Relaxed structures from a DFT study of these cases:
- MoCl5 adsorbed on a full inhibitor layer of trichloro(propyl)silane (bound by Si(nPr)Cl3 → SiC3H7* + 3 Cl*; 1.3 per nm²) on bare W(110)
- the reaction MoCl5 → MoCl4* + Cl* at a full inhibitor layer of trichloro(propyl)silane (bound by Si(nPr)Cl3 → SiC3H7* + 3 Cl*; 1.3 per nm²) on bare W(110)
- MoCl5 adsorbed on a full inhibitor layer of trichloro(propyl)silane (bound by Si(nPr)Cl3 → SiC3H7* + 3 Cl*; 1.3 per nm²), less one molecule per cell, on bare W(110)
- the reaction MoCl5 → MoCl4* + Cl* at a full inhibitor layer of trichloro(propyl)silane (bound by Si(nPr)Cl3 → SiC3H7* + 3 Cl*; 1.3 per nm²), less one molecule per cell, on bare W(110)

They can include metastable forms and reference structures, such as a clean host or a free molecule. Learned potentials proposed many of the starting structures, and made any amorphous part.

A slab (C3Cl8H7MoSiW84), relaxed in r2SCAN+rVV10 with the first 42 atoms held:
104
Lattice="12.9382 0 0 -5.9863 11.47 0 0 0 25" pbc="T T F"
W 3.862 0.273 6
W 11.586 0.819 6
W 6.373 1.365 6
W 1.159 1.912 6
W 8.883 2.458 6
W 3.669 3.004 6
W -1.545 3.55 6
W 6.179 4.096 6
W 0.965 4.643 6
W 8.69 5.189 6
W 3.476 5.735 6
W -1.738 6.281 6
W 5.986 6.827 6
W 0.772 7.374 6
W 8.497 7.92 6
W 3.283 8.466 6
W -1.931 9.012 6
W 5.793 9.558 6
W 0.579 10.104 6
W -4.635 10.651 6
W 3.09 11.197 6
W 0 0 8.235
W 7.724 0.546 8.235
W 2.51 1.092 8.235
W 10.235 1.639 8.235
W 5.021 2.185 8.235
W -0.193 2.731 8.235
W 7.531 3.277 8.235
W 2.317 3.823 8.235
W 10.042 4.37 8.235
W 4.828 4.916 8.235
W -0.386 5.462 8.235
W 7.338 6.008 8.235
W 2.124 6.554 8.235
W -3.09 7.101 8.235
W 4.635 7.647 8.235
W -0.579 8.193 8.235
W 7.145 8.739 8.235
W 1.931 9.285 8.235
W -3.283 9.832 8.235
W 4.441 10.378 8.235
W -0.772 10.924 8.235
W 8.893 2.472 10.444
W 0.754 7.379 10.437
W 3.859 0.269 10.476
W 11.582 0.828 10.461
W 6.378 1.368 10.472
W 1.155 1.912 10.499
W 3.675 3 10.502
W -1.543 3.554 10.476
W 6.2 4.097 10.463
W 0.968 4.636 10.486
W 8.698 5.191 10.47
W 3.477 5.741 10.465
W -1.742 6.282 10.453
W 5.984 6.824 10.499
W 8.501 7.921 10.484
W 3.283 8.471 10.458
W -1.921 9.006 10.451
W 5.784 9.564 10.499
W 0.578 10.112 10.464
W -4.621 10.671 10.478
W 3.096 11.2 10.475
W 7.747 0.574 12.577
W 10.254 1.688 12.639
W -0.215 2.733 12.628
W 7.535 3.327 12.638
W 10.01 4.389 12.605
W 2.099 6.601 12.583
W -0.559 8.113 12.583
W 7.151 8.813 12.624
W 1.964 9.341 12.645
W 4.364 10.34 12.648
W -0.711 10.948 12.648
W 5.034 2.096 12.651
W 2.316 3.908 12.729
W 4.858 4.841 12.682
W -0.361 5.493 12.668
W 7.345 6.062 12.678
W -3.093 7.096 12.675
W -3.212 9.819 12.659
W 0.029 0.005 12.76
W 2.526 1.108 12.767
W 4.618 7.592 12.771
Si 3.429 5.813 14.458
Cl 11.028 0.264 14.569
Cl 5.9 3.394 14.583
Cl 0.402 3.977 14.635
Cl 6.463 7.505 14.602
Cl 0.191 9.44 14.553
Mo -4.387 10.778 14.688
Cl -3.294 8.452 14.873
Cl 2.631 1.385 15.258
H 3.529 8.533 15.756
C 3.443 5.761 16.341
H 2.987 4.806 16.625
H 1.694 7.015 16.572
H 4.485 5.725 16.677
Cl 7.434 10.347 16.708
C 3.434 8.267 16.815
C 2.705 6.942 16.988
H 4.443 8.223 17.234
H 2.901 9.08 17.31
H 2.583 6.729 18.055
